Relaxed structures from a DFT study of these cases:
- bulk tetragonal (P4mm) BaTiO3; at -3% biaxial strain in its (001) plane
- bulk fcc Pt; stress-free
- a shorted capacitor of tetragonal (P4mm) BaTiO3 (001) between Pt(001) electrodes; 17 cation planes thick, ending in TiO2, at -3% biaxial strain, fcc Pt strained to fit the film, abrupt single-domain model

They can include metastable forms, forms that only their symmetry keeps from distorting, and reference structures, such as a clean host or a free molecule. Many lattices were held, and may come from another functional. Learned potentials proposed many of the starting structures, and made any amorphous part.

A periodic stack of film and electrode (8 Ba, 26 O, 10 Pt and 9 Ti atoms), relaxed in r2SCAN+rVV10 with its third lattice vector free:
53
Lattice="3.8463 0 0 0 3.8463 0 0 0 46.4508" pbc="T T T"
Ba 0 0 0.036
O 1.923 0 2.028
O 0 1.923 2.028
Ti 1.923 1.923 2.249
O 1.923 1.923 4.069
Ba 0 0 4.287
O 1.923 0 6.282
O 0 1.923 6.282
Ti 1.923 1.923 6.502
O 1.923 1.923 8.322
Ba 0 0 8.542
O 1.923 0 10.54
O 0 1.923 10.54
Ti 1.923 1.923 10.761
O 1.923 1.923 12.581
Ba 0 0 12.799
O 1.923 0 14.795
O 0 1.923 14.795
Ti 1.923 1.923 15.015
O 1.923 1.923 16.834
Ba 0 0 17.054
O 1.923 0 19.052
O 0 1.923 19.052
Ti 1.923 1.923 19.274
O 1.923 1.923 21.093
Ba 0 0 21.31
O 1.923 0 23.304
O 0 1.923 23.304
Ti 1.923 1.923 23.525
O 1.923 1.923 25.344
Ba 0 0 25.561
O 1.923 0 27.553
O 0 1.923 27.553
Ti 1.923 1.923 27.778
O 1.923 1.923 29.605
Ba 0 0 29.793
O 1.923 0 31.684
O 0 1.923 31.684
Ti 1.923 1.923 31.951
Pt 1.923 0 33.959
Pt 0 1.923 33.959
Pt 1.923 1.923 36.009
Pt 0 0 36.054
Pt 1.923 0 38.068
Pt 0 1.923 38.068
Pt 0 0 40.088
Pt 1.923 1.923 40.122
Pt 1.923 0 42.168
Pt 0 1.923 42.168
O 1.923 0 44.294
O 0 1.923 44.294
Ti 1.923 1.923 44.415
O 1.923 1.923 46.255
